Relaxed surfaces of K4ZrSe4 (P42/nmc)

Miller indices refer to the conventional cell with roughly a = 9.3 Å, c = 7.5 Å. A slab's termination, or an adsorbate's site, needn't be the most stable one. Unless it was free, the lattice is the bulk crystal's, which may come from another functional.

A (001) slab (16 K, 16 Se and 4 Zr atoms), relaxed in r2SCAN+rVV10:
36
Lattice="9.1852 0 0 0 9.1852 0 0 0 29.4861" pbc="T T F"
Se 2.296 4.733 7.976
Se 2.296 9.044 7.976
K 0.365 2.296 8.192
K 4.228 2.296 8.192
Zr 2.296 6.889 9.253
K 6.889 4.988 10.612
K 6.889 8.79 10.612
Se 0.288 6.889 10.849
Se 4.304 6.889 10.849
Se 4.873 2.296 11.355
Se 8.905 2.296 11.355
K 2.296 0.242 11.796
K 2.296 4.351 11.796
Zr 6.889 2.296 12.868
K 4.8 6.889 14.028
K 8.977 6.889 14.028
Se 6.889 0.232 14.319
Se 6.889 4.361 14.319
Se 2.296 4.824 15.167
Se 2.296 8.954 15.167
K 0.208 2.296 15.458
K 4.385 2.296 15.458
Zr 2.296 6.889 16.618
K 6.889 4.834 17.69
K 6.889 8.943 17.69
Se 0.281 6.889 18.131
Se 4.312 6.889 18.131
Se 4.881 2.296 18.637
Se 8.897 2.296 18.637
K 2.296 0.396 18.874
K 2.296 4.197 18.874
Zr 6.889 2.296 20.233
K 4.957 6.889 21.295
K 8.821 6.889 21.295
Se 6.889 0.141 21.511
Se 6.889 4.452 21.511

A (110) slab (16 K, 16 Se and 4 Zr atoms), relaxed in r2SCAN+rVV10:
36
Lattice="7.3202 0 0 0 12.9899 0 0 0 25.6492" pbc="T T F"
K 0.744 1.279 7.857
K 2.916 5.215 7.857
K 6.576 7.774 7.857
K 4.404 11.71 7.857
Se 3.922 1.926 8.088
Se 7.058 4.569 8.088
Se 3.398 8.421 8.088
Se 0.262 11.064 8.088
Zr 5.49 3.247 9.55
Zr 1.83 9.742 9.55
Se 6.894 1.727 11.012
Se 4.086 4.768 11.012
Se 0.426 8.222 11.012
Se 3.234 11.263 11.012
K 2.882 1.509 11.384
K 0.778 4.986 11.384
K 4.438 8.004 11.384
K 6.542 11.481 11.384
K 6.542 1.509 14.265
K 4.438 4.986 14.265
K 0.778 8.004 14.265
K 2.882 11.481 14.265
Se 3.234 1.727 14.638
Se 0.426 4.768 14.638
Se 4.086 8.222 14.638
Se 6.894 11.263 14.638
Zr 1.83 3.247 16.1
Zr 5.49 9.742 16.1
Se 0.262 1.926 17.561
Se 3.398 4.569 17.561
Se 7.058 8.421 17.561
Se 3.922 11.064 17.561
K 4.404 1.279 17.792
K 6.576 5.215 17.792
K 2.916 7.774 17.792
K 0.744 11.71 17.792

A (101) slab (16 K, 16 Se and 4 Zr atoms), relaxed in r2SCAN+rVV10 with the first 12 atoms held:
36
Lattice="9.1852 0 0 0 11.7454 0 0 0 26.1432" pbc="T T F"
Se 0.247 10.698 11.361
Se 4.346 10.698 11.361
K 0.245 5.526 12.241
K 4.347 5.526 12.241
K 6.889 8.837 12.318
Se 6.889 3.222 12.639
Se 2.296 3.281 13.505
K 2.296 9.412 13.825
K 4.838 0.977 13.902
K 8.94 0.977 13.902
Se 4.839 7.551 14.782
Se 8.939 7.551 14.782
Se 2.296 10.165 7.792
K 2.296 4.666 8.258
K 4.731 8.041 8.405
K 9.047 8.041 8.405
Se 4.824 3.114 9.133
Se 8.954 3.114 9.133
K 6.889 0.537 9.886
Zr 6.889 4.027 10.208
Se 6.889 6.578 10.156
Zr 2.296 9.731 10.234
Se 2.296 7.174 10.388
K 2.296 1.621 10.622
K 6.889 4.883 15.521
Se 6.889 11.075 15.755
Zr 2.296 2.476 15.935
Zr 6.889 8.518 15.909
Se 2.296 11.671 15.988
K 2.296 5.967 16.257
Se 0.231 3.389 17.01
Se 4.362 3.389 17.01
K 0.138 10.208 17.738
K 4.454 10.208 17.738
K 6.889 1.837 17.885
Se 6.889 8.084 18.352

A (112) slab (32 K, 32 Se and 8 Zr atoms), relaxed in r2SCAN+rVV10 with the first 28 atoms held:
72
Lattice="12.9899 0 0 0 14.9105 0 0 0 29.1154" pbc="T T F"
Se 1.798 4.303 12.392
Se 4.697 11.759 12.392
K 11.54 4.202 12.921
K 7.945 11.658 12.921
K 7.945 0.921 13.006
Zr 3.247 6.289 12.963
K 11.54 8.376 13.006
Zr 3.247 13.744 12.963
Se 4.697 0.82 13.535
Se 1.798 8.275 13.535
Se 11.192 1.17 14.157
Se 8.293 8.626 14.157
K 1.45 1.675 14.345
K 5.045 9.13 14.345
K 7.945 5.245 14.771
K 11.54 12.7 14.771
Se 4.697 5.75 14.958
Se 1.798 13.205 14.958
Se 11.192 6.1 15.58
Se 8.293 13.556 15.58
K 1.45 5.999 16.109
K 5.045 13.454 16.109
Zr 9.742 0.631 16.152
K 5.045 2.718 16.195
Zr 9.742 8.086 16.152
K 1.45 10.173 16.195
Se 8.293 2.617 16.724
Se 11.192 10.072 16.724
Se 8.57 4.435 7.701
Se 10.915 11.89 7.701
K 9.722 1.242 7.789
K 9.763 8.698 7.789
Se 11.886 2.922 9.671
Se 7.599 10.377 9.671
Zr 9.886 4.524 9.77
K 0.814 5.907 9.807
Zr 9.598 11.979 9.77
K 5.681 13.362 9.807
K 1.893 2.173 9.993
K 4.602 9.629 9.993
Se 10.863 6.856 10.218
Se 8.621 14.311 10.218
Se 4.52 6.667 10.825
Se 1.975 14.122 10.825
K 7.751 7.332 11.171
K 11.734 14.787 11.171
K 5.31 3.6 11.785
Se 8.437 4.022 11.836
K 1.185 11.055 11.785
Se 11.048 11.478 11.836
Se 1.942 2.898 17.279
K 11.805 3.32 17.33
Se 4.553 10.353 17.279
K 7.68 10.775 17.33
K 5.239 7.043 17.945
K 1.256 14.498 17.945
Se 11.014 0.253 18.29
Se 8.47 7.708 18.29
Se 4.368 0.064 18.897
Se 2.127 7.519 18.897
K 8.388 4.747 19.122
K 11.097 12.202 19.122
K 7.309 1.013 19.309
Zr 3.391 2.396 19.346
K 12.176 8.469 19.309
Zr 3.104 9.851 19.346
Se 5.391 3.998 19.444
Se 1.104 11.453 19.444
K 3.227 5.678 21.326
K 3.268 13.133 21.326
Se 2.075 2.485 21.414
Se 4.42 9.94 21.414

A (211) slab (24 K, 24 Se and 6 Zr atoms), relaxed in r2SCAN+rVV10 with the first 20 atoms held:
54
Lattice="11.7454 0 0 2.6209 14.6783 0 0 0 27.3637" pbc="T T F"
Se 10.804 2.049 11.62
Se 6.183 10.064 12.162
Se 10.512 7.109 12.419
K 11.798 10.314 12.362
Se 5.95 14.14 12.804
K 3.938 7.795 12.971
K 8.5 0.149 13.354
K 9.164 4.27 13.401
Se 3.036 4.522 13.603
Zr 5.557 4.62 13.682
Zr 6.868 11.959 13.682
Se 9.389 12.057 13.76
K 1.304 1.751 14.01
K 3.261 12.308 13.962
K 8.487 8.783 14.393
Se 6.475 2.439 14.56
Se 1.913 9.469 14.945
K 12.372 6.264 15.001
Se 6.242 6.514 15.202
Se 13.366 14.529 15.744
Se 11.012 0.365 7.876
K 11.837 12.124 8.002
Se 10.582 5.845 8.621
K 8.754 3.364 9.098
Se 10.118 9.851 9.368
Se 7.486 0.159 9.903
K 3.801 10.443 9.965
K 1.639 0.095 10.121
Zr 10.006 0.156 10.117
Zr 11.315 7.723 10.051
Se 2.086 7.914 10.258
K 7.829 7.583 10.405
K 8.498 12.172 10.576
K 1.07 4.723 10.864
Se 13.546 12.667 11.073
Se 6.458 4.822 11.357
K 5.311 1.746 11.56
K 4.493 0.154 15.804
Se 5.967 11.756 16.006
Se 10.624 3.911 16.291
K 11.355 11.856 16.5
K 3.927 4.406 16.788
K 4.596 8.995 16.958
Se 10.339 8.664 17.106
Zr 11.543 1.744 17.246
K 8.165 1.805 17.242
Zr 12.855 8.856 17.313
K 8.624 6.135 17.399
Se 2.318 1.741 17.461
Se 2.307 6.727 17.996
K 3.671 13.214 18.266
Se 13.589 10.734 18.743
K 12.333 4.455 19.362
Se 10.537 1.535 19.487

A (111) slab (24 K, 24 Se and 6 Zr atoms), relaxed in r2SCAN+rVV10 with the first 30 atoms held:
54
Lattice="11.7454 0 0 4.5622 10.8231 0 0 0 31.8291" pbc="T T F"
Se 5.61 5.881 12.164
Zr 6.528 8.23 12.271
Se 9.049 8.164 12.377
Se 8.756 0.174 12.638
K 14.666 7.993 12.651
K 10.781 5.415 12.91
K 3.585 4.12 14.06
K 11.445 1.542 14.32
Se 5.61 9.36 14.332
Se 5.317 1.371 14.593
Zr 7.838 1.305 14.7
Se 8.756 3.653 14.807
Se 13.026 6.487 15.067
K 10.781 8.896 15.08
K 6.896 6.317 15.34
K 2.908 0.189 16.489
K 3.585 8.434 16.749
Se 8.523 0.02 16.762
Se 12.793 2.853 17.023
Zr 13.711 5.202 17.129
Se 4.487 5.136 17.236
K 10.104 4.965 17.509
Se 8.756 7.97 17.497
K 6.219 2.387 17.769
K 10.768 1.092 18.919
Se 12.793 6.332 19.191
K 11.445 9.337 19.178
Se 5.317 9.166 19.452
Zr 7.838 9.1 19.558
Se 4.194 0.625 19.665
Se 2.555 3.418 8.484
K 4.059 6.314 9.241
K 9.114 6.793 9.399
Se 10.034 3.812 9.5
Zr 12.51 4.333 9.943
Se 5.848 9.221 10.054
Se 12.672 6.872 10.242
K 11.02 0.882 10.342
K 3.148 1.088 10.81
K 11.314 9.618 10.79
K 7.649 3.412 11.697
Se 12.935 3.128 12.14
Se 8.615 3.378 19.689
K 2.155 3.095 20.132
K 6.656 5.418 21.019
K 14.798 7.712 21.039
K 10.529 5.625 21.487
Se 13.439 10.458 21.587
Se 8.518 8.109 21.775
Zr 9.04 2.174 21.886
Se 11.515 2.694 22.329
K 5.253 10.536 22.43
K 5.745 0.192 22.588
Se 7.249 3.089 23.345

A (221) slab (32 K, 32 Se and 8 Zr atoms), relaxed in r2SCAN+rVV10 with the first 34 atoms held:
72
Lattice="12.9899 0 0 6.4949 16.0164 0 0 0 29.7938" pbc="T T F"
K 11.54 12.18 12.082
Se 14.788 11.663 12.233
K 7.945 4.031 12.399
Zr 9.742 9.076 12.671
K 7.945 14.121 12.943
Se 14.788 6.489 13.108
K 11.54 5.972 13.26
Se 8.293 7.142 13.398
Se 17.687 14.356 13.427
K 14.44 15.526 13.566
Se 11.192 15.009 13.717
K 5.045 7.377 13.883
Zr 16.237 12.422 14.155
K 11.54 1.45 14.427
Se 11.192 9.835 14.593
K 14.44 9.318 14.744
Se 1.798 1.685 14.912
Se 4.697 10.487 14.882
K 5.045 2.855 15.05
Se 8.293 2.338 15.201
K 7.945 10.722 15.367
Zr 9.742 15.767 15.639
K 14.44 4.796 15.911
Se 14.788 13.18 16.077
K 11.54 12.663 16.228
Se 11.192 5.031 16.396
Se 8.293 13.833 16.367
K 7.945 6.2 16.534
Se 4.697 5.683 16.685
K 18.034 14.068 16.851
Zr 9.742 3.096 17.123
K 11.54 8.141 17.395
Se 4.697 0.509 17.561
K 14.44 16.009 17.712
Se 11.351 0.892 8.607
K 5.459 4.441 8.661
Se 8.666 4.387 8.779
Se 1.999 4.791 9.183
K 11.752 5.42 9.186
Zr 9.677 2.283 9.829
K 7.929 7.32 10.022
K 16.427 14.474 10.295
Se 4.624 7.634 10.382
K 13.647 2.197 10.473
Se 7.792 0.805 10.686
Se 11.128 8.311 10.714
K 14.328 8.76 10.678
K 4.768 0.963 11.213
Zr 3.22 5.67 11.193
K 5.263 10.52 11.629
Se 11.026 3.237 11.775
Se 8.39 11.104 11.938
Se 4.833 3.933 12.019
Se 14.652 8.24 17.775
Se 11.095 1.068 17.856
Se 8.459 8.936 18.019
K 1.232 1.653 18.165
Zr 3.275 6.502 18.601
K 14.717 11.21 18.581
K 5.157 3.412 19.115
Se 8.357 3.862 19.08
Se 11.693 11.368 19.107
K 5.837 9.975 19.321
Se 1.871 4.539 19.412
K 9.553 13.715 19.499
K 11.556 4.852 19.772
Zr 9.808 9.89 19.965
K 7.733 6.752 20.608
Se 4.496 7.381 20.61
Se 10.819 7.786 21.015
K 14.025 7.732 21.133
Se 8.134 11.281 21.187

A (210) slab (24 K, 24 Se and 6 Zr atoms), relaxed in r2SCAN+rVV10 with the first 28 atoms held:
54
Lattice="7.3202 0 0 0 20.5388 0 0 0 30.3758" pbc="T T F"
Zr 5.49 5.135 12.107
K 6.552 0.11 12.326
Se 3.303 10.38 12.328
Se 6.963 3.301 13.024
K 4.428 13.57 13.024
K 2.892 2.862 13.244
Se 0.357 13.13 13.244
Se 4.017 6.051 13.94
K 0.768 16.321 13.942
Zr 1.83 11.296 14.161
K 0.768 6.271 14.38
Se 4.017 16.541 14.382
Se 0.357 9.463 15.078
K 2.892 19.731 15.078
K 4.428 9.023 15.298
Se 6.963 19.291 15.298
K 6.552 1.944 15.996
Se 3.303 12.213 15.994
Zr 5.49 17.458 16.215
Se 3.303 2.164 16.435
K 6.552 12.433 16.434
K 4.428 5.354 17.132
Se 6.963 15.625 17.131
Se 0.357 4.914 17.352
K 2.892 15.185 17.351
K 0.768 8.106 18.049
Se 4.017 18.375 18.048
Zr 1.83 3.081 18.269
K 6.616 18.382 7.804
Se 3.453 18.685 8.329
Se 0.327 0.761 9.025
K 4.416 1.36 9.048
K 0.749 3.852 9.867
Zr 1.84 19.546 10.048
Se 3.965 4.308 10.276
Se 0.373 17.674 10.898
K 2.906 7.459 11.05
Se 7.013 6.897 11.14
K 4.466 17.466 11.323
K 6.576 10.002 11.93
Se 3.237 20.507 11.94
Se 4.083 8.247 18.436
K 0.744 18.753 18.445
K 2.854 11.288 19.053
Se 0.307 1.319 19.236
K 4.414 0.756 19.326
Se 6.948 11.08 19.478
Se 3.355 3.908 20.1
Zr 5.48 9.208 20.328
K 6.571 4.363 20.509
K 2.904 6.855 21.328
Se 6.993 7.454 21.351
Se 3.867 10.07 22.047
K 0.704 10.372 22.571
